Relaxed point defects in Mg7In2 (P-31m)

Each is one defect in a periodic cell, named by the atoms that it adds and removes. Nearby atoms may have rearranged, and its site needn't be the most stable one. Unless it was free, the lattice is the bulk crystal's, which may come from another functional.

One In vacancy (In11Mg42), relaxed in r2SCAN:
53
Lattice="-8.3948 -4.8468 0 8.3948 -4.8468 0 0 0 15.1545" pbc="T T T"
In -2.707 -8.025 0
In 2.707 -8.025 0
Mg -2.839 -4.823 0
Mg 2.839 -4.823 0
In 0 -3.337 0
In 2.798 -1.616 0.008
Mg 0 -0.047 0
Mg -0.929 -8.088 2.502
Mg -3.725 -6.471 2.499
Mg 1.872 -6.454 2.502
Mg -6.524 -4.837 2.499
Mg -0.943 -4.845 2.502
Mg 4.686 -4.844 2.502
Mg -3.745 -3.213 2.502
Mg 1.855 -3.231 2.499
Mg -0.941 -1.636 2.502
Mg 0.941 -8.069 5.073
Mg -1.862 -6.474 5.073
Mg 3.73 -6.469 5.071
Mg -4.675 -4.844 5.07
Mg 0.921 -4.844 5.073
Mg 6.524 -4.842 5.071
Mg -1.859 -3.228 5.071
Mg 3.739 -3.223 5.07
Mg 0.936 -1.627 5.07
In -2.792 -8.074 7.577
In 2.792 -8.074 7.577
In 0 -6.462 7.577
Mg -2.799 -4.847 7.577
Mg 2.799 -4.847 7.577
In 0 -3.239 7.577
In -2.798 -1.616 7.568
In 2.798 -1.616 7.587
Mg 0 0 7.577
Mg -0.941 -8.069 10.082
Mg -3.73 -6.469 10.084
Mg 1.862 -6.474 10.082
Mg -6.524 -4.842 10.084
Mg -0.921 -4.844 10.082
Mg 4.675 -4.844 10.084
Mg -3.739 -3.223 10.084
Mg 1.859 -3.228 10.084
Mg -0.936 -1.627 10.084
Mg 0.929 -8.088 12.652
Mg -1.872 -6.454 12.652
Mg 3.725 -6.471 12.655
Mg -4.686 -4.844 12.653
Mg 0.943 -4.845 12.652
Mg 6.524 -4.837 12.655
Mg -1.855 -3.231 12.655
Mg 3.745 -3.213 12.653
Mg 0.941 -1.636 12.653
In -2.798 -1.616 15.147

One Mg vacancy (In12Mg41), relaxed in r2SCAN:
53
Lattice="-8.3948 -4.8468 0 8.3948 -4.8468 0 0 0 15.1545" pbc="T T T"
In 0 -6.453 0
Mg -2.798 -4.847 0.003
In -5.588 -3.226 0
In 0 -3.241 0
In 5.588 -3.226 0
In -2.806 -1.62 0
In 2.806 -1.62 0
Mg -0.935 -8.075 2.451
Mg -3.736 -6.471 2.507
Mg 1.858 -6.475 2.492
Mg -6.525 -4.847 2.451
Mg -0.923 -4.847 2.507
Mg 4.679 -4.847 2.492
Mg -3.736 -3.222 2.507
Mg 1.858 -3.218 2.492
Mg -0.935 -1.619 2.451
Mg 0.931 -8.08 5.049
Mg 6.532 -4.847 5.049
Mg 0.931 -1.613 5.049
Mg -1.858 -6.476 5.067
Mg 3.735 -6.469 5.069
Mg -4.68 -4.847 5.067
Mg 0.925 -4.847 5.069
Mg -1.858 -3.217 5.067
Mg 3.735 -3.225 5.069
In 0 -6.464 7.577
Mg -2.798 -4.847 7.569
Mg 2.798 -4.847 7.586
In -5.598 -3.232 7.577
In 0 -3.23 7.577
In 5.598 -3.232 7.577
In -2.797 -1.615 7.577
In 2.797 -1.615 7.577
Mg 0 0 7.577
Mg -0.931 -8.08 10.105
Mg -3.735 -6.469 10.085
Mg 1.858 -6.476 10.087
Mg -6.532 -4.847 10.105
Mg -0.925 -4.847 10.085
Mg 4.68 -4.847 10.087
Mg -3.735 -3.225 10.085
Mg 1.858 -3.217 10.087
Mg -0.931 -1.613 10.105
Mg 3.736 -6.471 12.647
Mg 0.923 -4.847 12.647
Mg 3.736 -3.222 12.647
Mg 0.935 -8.075 12.704
Mg -1.858 -6.475 12.663
Mg -4.679 -4.847 12.663
Mg 6.525 -4.847 12.704
Mg -1.858 -3.218 12.663
Mg 0.935 -1.619 12.704
Mg 2.798 -4.847 15.152

One interstitial H atom (HIn2Mg7), relaxed in r2SCAN with the lattice free:
10
Lattice="2.8114 4.8695 -0.0001 0 -9.7391 0.0001 -2.8116 -4.8696 -7.5483" pbc="T T T"
In -2.709 -11.284 -7.452
In -2.709 -8.037 -7.452
Mg -2.709 -4.791 -7.402
Mg -0.842 -8.026 -4.959
Mg -0.822 -4.791 -4.959
Mg -0.842 -1.556 -4.959
Mg 1.012 -4.791 -2.452
Mg 1.053 -1.569 -2.452
Mg 1.053 1.726 -2.452
H 0.102 0.079 -1.769
